Relaxed structures: P63/mcm Sc5Si3(10-10) on Pm-3m YMg(100)

2 cells of Sc5Si3(10-10) on 6 of YMg(100), with [1-210] along [010]; the film is strained by −2.1% and −3.5% in the plane and +1.4% along its normal. The learned potential PET-MAD placed the film on the substrate, for up to three pairs of terminations. DFT then relaxed up to 6 Å on each side of the interface, with the rest of the substrate held and the rest of the film rigid, and the same atoms of each slab alone.

The interface (24 Mg, 40 Sc, 24 Si and 24 Y atoms), relaxed in r2SCAN+rVV10:
112
Lattice="7.6049 0 0 0 11.4074 0 0 0 40.96" pbc="T T F"
Mg 1.901 1.901 6.685
Mg 5.703 1.901 6.685
Mg 1.901 5.703 6.685
Mg 5.703 5.703 6.685
Mg 1.901 9.506 6.685
Mg 5.703 9.506 6.685
Y 3.8 0 8.628
Y 7.603 0 8.628
Y 3.8 3.802 8.628
Y 7.603 3.802 8.628
Y 3.8 7.605 8.628
Y 7.603 7.605 8.628
Mg 1.903 1.901 10.539
Mg 5.705 1.901 10.539
Mg 1.903 5.703 10.539
Mg 5.705 5.703 10.539
Mg 1.903 9.506 10.539
Mg 5.705 9.506 10.539
Y 0 0 12.412
Y 3.803 0 12.412
Y 0 3.803 12.412
Y 3.803 3.803 12.412
Y 0 7.605 12.412
Y 3.803 7.605 12.412
Mg 1.901 1.901 14.314
Mg 5.704 1.901 14.314
Mg 1.901 5.704 14.314
Mg 5.704 5.704 14.314
Mg 1.901 9.506 14.314
Mg 5.704 9.506 14.314
Y 7.584 7.629 16.124
Y 0.034 0.028 16.221
Y 3.867 3.794 16.246
Y 7.556 3.786 16.181
Y 3.806 7.632 16.258
Y 3.759 11.355 16.271
Mg 1.736 5.703 17.936
Mg 5.98 9.497 18.135
Mg 5.756 1.789 18.153
Mg 1.774 2.044 18.167
Mg 5.868 5.798 18.161
Mg 1.688 9.418 18.257
Y 3.83 11.31 19.845
Y 3.604 4.097 19.855
Y 3.897 7.693 19.903
Y 0.389 0.167 20.381
Y 6.945 3.632 20.356
Y 0.357 7.174 20.403
Si 2.79 6.21 22.084
Si 4.752 9.391 22.063
Sc 5.572 6.162 22.314
Sc 1.962 9.328 22.275
Si 2.838 0.693 22.357
Sc 5.619 0.848 22.368
Sc 1.78 3.371 22.373
Si 4.567 3.473 22.415
Sc 6.668 9.187 23.849
Sc 0.847 6.353 23.895
Sc 0.855 0.629 23.989
Sc 6.581 3.52 24.007
Sc 3.767 7.79 24.395
Sc 3.704 2.074 24.642
Sc 3.663 4.949 24.582
Sc 3.81 10.619 24.566
Si 6.046 0.678 25.024
Si 1.407 3.5 25.02
Si 6.039 6.357 24.979
Si 1.448 9.198 24.969
Si 2.246 6.424 26.422
Si 5.228 9.154 26.415
Si 2.236 0.606 26.475
Si 5.228 3.53 26.48
Sc 7.543 2.079 26.905
Sc 7.552 4.948 26.89
Sc 7.537 7.786 26.89
Sc 7.517 10.618 26.879
Sc 4.665 0.652 27.5
Sc 2.803 3.505 27.501
Sc 4.665 6.355 27.5
Sc 2.803 9.209 27.501
Sc 1.929 0.654 29.176
Si 6.751 0.667 29.177
Si 0.716 3.501 29.177
Sc 5.54 3.503 29.178
Sc 1.929 6.358 29.176
Si 6.751 6.371 29.177
Si 0.716 9.205 29.177
Sc 5.54 9.207 29.178
Sc 4.672 0.652 30.845
Sc 2.796 3.508 30.844
Sc 4.672 6.355 30.845
Sc 2.796 9.212 30.844
Sc 7.531 2.083 31.46
Sc 7.542 4.935 31.456
Sc 7.531 7.786 31.46
Sc 7.542 10.639 31.456
Si 2.24 0.655 31.878
Si 5.225 3.516 31.881
Si 2.24 6.359 31.878
Si 5.225 9.22 31.881
Si 6.071 0.652 33.417
Si 1.401 3.508 33.414
Si 6.071 6.356 33.417
Si 1.401 9.212 33.414
Sc 3.73 2.079 33.73
Sc 3.737 4.94 33.741
Sc 3.73 7.782 33.73
Sc 3.737 10.643 33.741
Sc 0.921 0.654 34.298
Sc 6.549 3.511 34.3
Sc 0.921 6.357 34.298
Sc 6.549 9.215 34.3

The strained slab of P63/mcm Sc5Si3(10-10) alone (40 Sc and 24 Si atoms), relaxed in r2SCAN+rVV10:
64
Lattice="7.6049 0 0 0 11.4074 0 0 0 25.6" pbc="T T F"
Sc 5.411 0.659 6.743
Sc 2.03 3.506 6.745
Sc 5.411 6.363 6.745
Sc 2.03 9.21 6.746
Si 2.775 0.655 6.855
Si 4.666 3.512 6.854
Si 2.775 6.36 6.855
Si 4.665 9.214 6.854
Sc 0.88 0.657 8.566
Sc 6.561 3.509 8.566
Sc 0.88 6.361 8.566
Sc 6.56 9.212 8.566
Sc 3.72 2.083 9.107
Sc 3.721 4.935 9.11
Sc 3.72 7.787 9.109
Sc 3.72 10.638 9.11
Si 6.049 0.658 9.436
Si 1.392 3.509 9.437
Si 6.049 6.362 9.436
Si 1.391 9.214 9.437
Si 2.236 0.657 11.005
Si 5.204 3.508 11.005
Si 2.236 6.36 11.005
Si 5.204 9.213 11.005
Sc 7.523 2.084 11.404
Sc 7.521 4.936 11.412
Sc 7.523 7.788 11.404
Sc 7.522 10.64 11.412
Sc 4.652 0.655 12.027
Sc 2.789 3.508 12.028
Sc 4.652 6.358 12.027
Sc 2.789 9.212 12.028
Sc 1.915 0.657 13.703
Si 6.737 0.67 13.703
Si 0.702 3.504 13.704
Sc 5.526 3.506 13.704
Sc 1.915 6.361 13.703
Si 6.737 6.374 13.703
Si 0.702 9.208 13.704
Sc 5.526 9.21 13.704
Sc 4.658 0.655 15.372
Sc 2.782 3.511 15.37
Sc 4.658 6.358 15.372
Sc 2.782 9.215 15.37
Sc 7.517 2.086 15.986
Sc 7.528 4.938 15.983
Sc 7.517 7.789 15.986
Sc 7.528 10.642 15.983
Si 2.226 0.658 16.404
Si 5.211 3.519 16.407
Si 2.226 6.362 16.404
Si 5.211 9.223 16.407
Si 6.057 0.655 17.943
Si 1.387 3.511 17.941
Si 6.057 6.359 17.943
Si 1.387 9.215 17.941
Sc 3.716 2.082 18.256
Sc 3.723 4.943 18.267
Sc 3.716 7.785 18.256
Sc 3.723 10.646 18.267
Sc 0.907 0.657 18.824
Sc 6.535 3.514 18.826
Sc 0.907 6.36 18.824
Sc 6.535 9.218 18.826

The interface (24 Mg, 40 Sc, 24 Si and 24 Y atoms), relaxed in r2SCAN+rVV10:
112
Lattice="7.6049 0 0 0 11.4074 0 0 0 40.96" pbc="T T F"
Mg 1.901 1.901 6.516
Mg 5.703 1.901 6.516
Mg 1.901 5.703 6.516
Mg 5.703 5.703 6.516
Mg 1.901 9.506 6.516
Mg 5.703 9.506 6.516
Y 3.8 0 8.459
Y 7.603 0 8.459
Y 3.8 3.802 8.459
Y 7.603 3.802 8.459
Y 3.8 7.605 8.459
Y 7.603 7.605 8.459
Mg 1.903 1.901 10.37
Mg 5.705 1.901 10.37
Mg 1.903 5.703 10.37
Mg 5.705 5.703 10.37
Mg 1.903 9.506 10.37
Mg 5.705 9.506 10.37
Y 0 0 12.243
Y 3.803 0 12.243
Y 0 3.803 12.243
Y 3.803 3.803 12.243
Y 0 7.605 12.243
Y 3.803 7.605 12.243
Mg 1.901 1.901 14.145
Mg 5.704 1.901 14.145
Mg 1.901 5.704 14.145
Mg 5.704 5.704 14.145
Mg 1.901 9.506 14.145
Mg 5.704 9.506 14.145
Y 0.002 3.803 16.035
Y 3.784 3.802 16.035
Y 3.797 7.623 16.005
Y 3.799 11.385 16.002
Y 0.008 0.051 16.054
Y 0.007 7.553 16.054
Mg 5.72 9.506 17.8
Mg 5.61 1.898 17.899
Mg 5.611 5.704 17.902
Mg 1.812 9.505 17.864
Mg 2.025 1.891 17.962
Mg 2.027 5.709 17.969
Y 0.126 3.796 19.614
Y 7.487 7.62 19.835
Y 3.761 7.722 19.787
Y 3.754 11.292 19.783
Y 7.479 11.389 19.838
Y 4.063 3.803 20.266
Si 7.031 9.501 22.108
Si 3.941 1.191 22.234
Si 6.853 3.801 22.231
Si 3.942 6.403 22.233
Sc 1.598 2.38 22.432
Sc 1.593 5.227 22.433
Sc 1.732 8.075 22.596
Sc 1.724 10.937 22.598
Sc 4.529 9.516 23.043
Sc 6.434 0.965 23.061
Sc 6.433 6.651 23.061
Sc 4.486 3.803 23.413
Si 0.86 6.618 24.85
Sc 7.244 9.507 24.835
Si 0.86 0.994 24.851
Sc 3.652 0.962 24.881
Si 2.343 3.8 24.888
Sc 7.226 3.804 24.893
Sc 3.653 6.645 24.879
Si 2.457 9.506 24.854
Sc 6.375 0.961 26.528
Sc 6.375 6.646 26.528
Sc 4.516 9.507 26.531
Sc 4.472 3.803 26.58
Sc 1.635 8.085 27.134
Sc 1.636 10.93 27.129
Sc 1.62 2.372 27.18
Sc 1.623 5.235 27.173
Si 3.943 0.95 27.59
Si 6.928 3.808 27.594
Si 3.943 6.653 27.59
Si 6.928 9.512 27.594
Si 0.14 0.945 29.055
Si 3.127 3.807 29.052
Si 0.14 6.649 29.055
Si 3.127 9.511 29.052
Sc 5.436 2.378 29.481
Sc 5.433 5.231 29.486
Sc 5.436 8.082 29.481
Sc 5.433 10.934 29.486
Sc 2.558 0.952 30.078
Sc 0.709 3.801 30.079
Sc 2.558 6.656 30.078
Sc 0.709 9.505 30.079
Sc 7.436 0.947 31.762
Si 4.595 0.955 31.761
Sc 3.434 3.805 31.762
Si 6.273 3.802 31.759
Si 4.595 6.658 31.761
Sc 7.436 6.651 31.762
Sc 3.434 9.509 31.762
Si 6.273 9.505 31.759
Sc 2.547 0.95 33.587
Sc 0.719 3.801 33.583
Sc 2.547 6.654 33.587
Sc 0.719 9.505 33.583
Sc 5.438 2.379 33.992
Sc 5.436 5.227 33.987
Sc 5.438 8.083 33.992
Sc 5.436 10.931 33.987
Si 0.04 0.95 34.465
Si 3.227 3.803 34.465
Si 0.04 6.653 34.465
Si 3.227 9.507 34.465

The strained slab of P63/mcm Sc5Si3(10-10) alone (40 Sc and 24 Si atoms), relaxed in r2SCAN+rVV10:
64
Lattice="7.6049 0 0 0 11.4074 0 0 0 25.6" pbc="T T F"
Si 3.836 0.943 6.656
Si 7.026 3.797 6.657
Si 3.836 6.649 6.656
Si 7.026 9.501 6.657
Sc 1.633 2.377 7.123
Sc 1.624 5.228 7.126
Sc 1.633 8.081 7.125
Sc 1.623 10.932 7.128
Sc 6.356 0.955 7.537
Sc 4.505 3.807 7.538
Sc 6.356 6.659 7.537
Sc 4.505 9.511 7.538
Sc 3.647 0.95 9.342
Sc 7.215 3.804 9.343
Sc 3.647 6.654 9.342
Sc 7.215 9.507 9.343
Si 0.809 0.955 9.351
Si 2.447 3.802 9.351
Si 0.809 6.657 9.351
Si 2.448 9.505 9.352
Sc 6.37 0.951 11.024
Sc 4.493 3.802 11.023
Sc 6.37 6.655 11.024
Sc 4.493 9.506 11.023
Sc 1.627 2.377 11.619
Sc 1.629 5.229 11.614
Sc 1.627 8.081 11.618
Sc 1.629 10.933 11.614
Si 3.938 0.95 12.068
Si 6.923 3.808 12.072
Si 3.938 6.653 12.068
Si 6.923 9.512 12.072
Si 0.136 0.946 13.533
Si 3.122 3.807 13.53
Si 0.136 6.649 13.533
Si 3.122 9.511 13.53
Sc 5.431 2.378 13.959
Sc 5.428 5.231 13.964
Sc 5.431 8.082 13.959
Sc 5.428 10.934 13.964
Sc 2.554 0.952 14.556
Sc 0.704 3.801 14.557
Sc 2.554 6.656 14.556
Sc 0.704 9.505 14.557
Sc 7.431 0.947 16.24
Si 4.59 0.955 16.239
Sc 3.429 3.805 16.241
Si 6.268 3.802 16.238
Si 4.59 6.659 16.239
Sc 7.431 6.651 16.24
Sc 3.429 9.509 16.241
Si 6.268 9.505 16.238
Sc 2.542 0.95 18.066
Sc 0.714 3.801 18.062
Sc 2.542 6.654 18.066
Sc 0.714 9.505 18.062
Sc 5.434 2.379 18.471
Sc 5.431 5.227 18.466
Sc 5.434 8.083 18.471
Sc 5.431 10.931 18.466
Si 0.035 0.95 18.943
Si 3.223 3.804 18.944
Si 0.035 6.654 18.943
Si 3.223 9.507 18.944

The interface (24 Mg, 40 Sc, 24 Si and 24 Y atoms), relaxed in r2SCAN+rVV10:
112
Lattice="7.6049 0 0 0 11.4074 0 0 0 40.96" pbc="T T F"
Mg 1.901 1.901 6.662
Mg 5.703 1.901 6.662
Mg 1.901 5.703 6.662
Mg 5.703 5.703 6.662
Mg 1.901 9.506 6.662
Mg 5.703 9.506 6.662
Y 3.8 0 8.605
Y 7.603 0 8.605
Y 3.8 3.802 8.605
Y 7.603 3.802 8.605
Y 3.8 7.605 8.605
Y 7.603 7.605 8.605
Mg 1.903 1.901 10.516
Mg 5.705 1.901 10.516
Mg 1.903 5.703 10.516
Mg 5.705 5.703 10.516
Mg 1.903 9.506 10.516
Mg 5.705 9.506 10.516
Y 0 0 12.39
Y 3.803 0 12.39
Y 0 3.803 12.39
Y 3.803 3.803 12.39
Y 0 7.605 12.39
Y 3.803 7.605 12.39
Mg 1.901 1.901 14.291
Mg 5.704 1.901 14.291
Mg 1.901 5.704 14.291
Mg 5.704 5.704 14.291
Mg 1.901 9.506 14.291
Mg 5.704 9.506 14.291
Y 3.77 0.1 16.25
Y 3.763 3.704 16.165
Y 0.027 3.795 16.181
Y 3.77 7.622 16.17
Y 0.039 7.696 16.16
Y 0.034 11.312 16.247
Mg 5.686 5.709 17.787
Mg 1.913 5.707 17.989
Mg 5.982 1.833 18.121
Mg 5.432 9.572 18.105
Mg 1.629 1.873 18.346
Mg 2.158 9.536 18.331
Y 4.015 3.875 19.589
Y 7.39 7.53 19.566
Y 7.55 4.098 20.143
Y 3.85 7.345 20.149
Y 3.899 0.576 20.213
Y 7.5 10.81 20.227
Sc 0.981 1.53 22.21
Sc 2.803 9.928 22.224
Sc 2.812 4.34 22.309
Sc 0.968 7.143 22.311
Sc 5.607 2.839 22.733
Sc 5.702 5.732 22.664
Sc 5.776 8.632 22.721
Sc 5.695 0.03 23.093
Si 3.385 1.392 23.128
Si 0.362 4.241 23.125
Si 3.423 7.216 23.125
Si 0.399 10.07 23.143
Si 7.211 1.563 24.698
Si 4.231 4.332 24.671
Si 7.157 7.144 24.67
Si 4.182 9.909 24.701
Sc 1.892 0.032 25.095
Sc 1.944 2.882 25.095
Sc 1.889 5.734 25.081
Sc 1.846 8.588 25.1
Sc 4.762 1.488 25.732
Sc 6.643 4.319 25.708
Sc 4.747 7.149 25.709
Sc 6.628 9.979 25.734
Si 2.677 1.451 27.397
Sc 7.501 1.453 27.398
Si 1.108 4.32 27.397
Sc 3.89 4.308 27.396
Si 2.677 7.155 27.397
Sc 7.501 7.157 27.398
Si 1.108 10.024 27.397
Sc 3.89 10.011 27.396
Sc 4.763 1.456 29.075
Sc 6.628 4.305 29.074
Sc 4.763 7.16 29.075
Sc 6.628 10.008 29.074
Sc 1.894 0.032 29.696
Sc 1.894 2.883 29.686
Sc 1.894 5.736 29.696
Sc 1.894 8.587 29.686
Si 7.186 1.457 30.093
Si 4.205 4.308 30.093
Si 7.186 7.161 30.093
Si 4.205 10.011 30.093
Si 3.378 1.457 31.628
Si 0.408 4.304 31.627
Si 3.378 7.161 31.628
Si 0.408 10.008 31.627
Sc 5.694 0.031 31.995
Sc 5.695 2.881 32.001
Sc 5.694 5.734 31.995
Sc 5.695 8.585 32.001
Sc 0.945 1.454 32.563
Sc 2.841 4.308 32.562
Sc 0.945 7.158 32.563
Sc 2.841 10.012 32.562
Si 6.63 1.45 34.254
Sc 3.97 1.461 34.327
Si 4.758 4.309 34.254
Sc 7.418 4.315 34.325
Sc 3.97 7.165 34.327
Si 6.63 7.153 34.254
Si 4.758 10.013 34.254
Sc 7.418 10.018 34.325

The strained slab of P63/mcm Sc5Si3(10-10) alone (40 Sc and 24 Si atoms), relaxed in r2SCAN+rVV10:
64
Lattice="7.6049 0 0 0 11.4074 0 0 0 25.6" pbc="T T F"
Sc 0.85 1.467 6.775
Sc 2.925 4.317 6.775
Sc 0.849 7.17 6.775
Sc 2.927 10.021 6.775
Sc 5.699 0.035 7.324
Sc 5.684 2.887 7.321
Sc 5.695 5.739 7.323
Sc 5.684 8.591 7.325
Si 3.337 1.456 7.549
Si 0.439 4.308 7.549
Si 3.336 7.162 7.548
Si 0.44 10.01 7.547
Si 7.168 1.468 9.201
Si 4.213 4.317 9.2
Si 7.168 7.17 9.201
Si 4.213 10.023 9.201
Sc 1.882 0.037 9.546
Sc 1.884 5.74 9.546
Sc 1.893 2.888 9.554
Sc 1.893 8.592 9.553
Sc 4.739 1.46 10.195
Sc 6.641 4.312 10.194
Sc 4.74 7.163 10.195
Sc 6.641 10.015 10.195
Si 2.672 1.456 11.881
Sc 7.496 1.458 11.881
Si 1.102 4.325 11.88
Sc 3.885 4.313 11.88
Si 2.672 7.159 11.881
Sc 7.496 7.161 11.881
Si 1.102 10.029 11.88
Sc 3.885 10.016 11.88
Sc 4.758 1.461 13.558
Sc 6.623 4.309 13.558
Sc 4.758 7.165 13.558
Sc 6.623 10.013 13.558
Sc 1.889 0.037 14.179
Sc 1.889 2.888 14.169
Sc 1.889 5.741 14.179
Sc 1.889 8.591 14.169
Si 7.181 1.462 14.576
Si 4.2 4.312 14.576
Si 7.181 7.165 14.576
Si 4.2 10.016 14.576
Si 3.373 1.462 16.111
Si 0.403 4.309 16.11
Si 3.373 7.166 16.111
Si 0.403 10.012 16.11
Sc 5.688 0.035 16.478
Sc 5.689 2.886 16.485
Sc 5.688 5.739 16.478
Sc 5.689 8.59 16.485
Sc 0.94 1.459 17.047
Sc 2.836 4.313 17.046
Sc 0.94 7.163 17.047
Sc 2.836 10.017 17.046
Si 6.625 1.454 18.737
Si 4.752 4.314 18.737
Si 6.625 7.158 18.737
Si 4.752 10.017 18.737
Sc 3.965 1.466 18.81
Sc 7.413 4.319 18.808
Sc 3.965 7.169 18.81
Sc 7.413 10.023 18.808
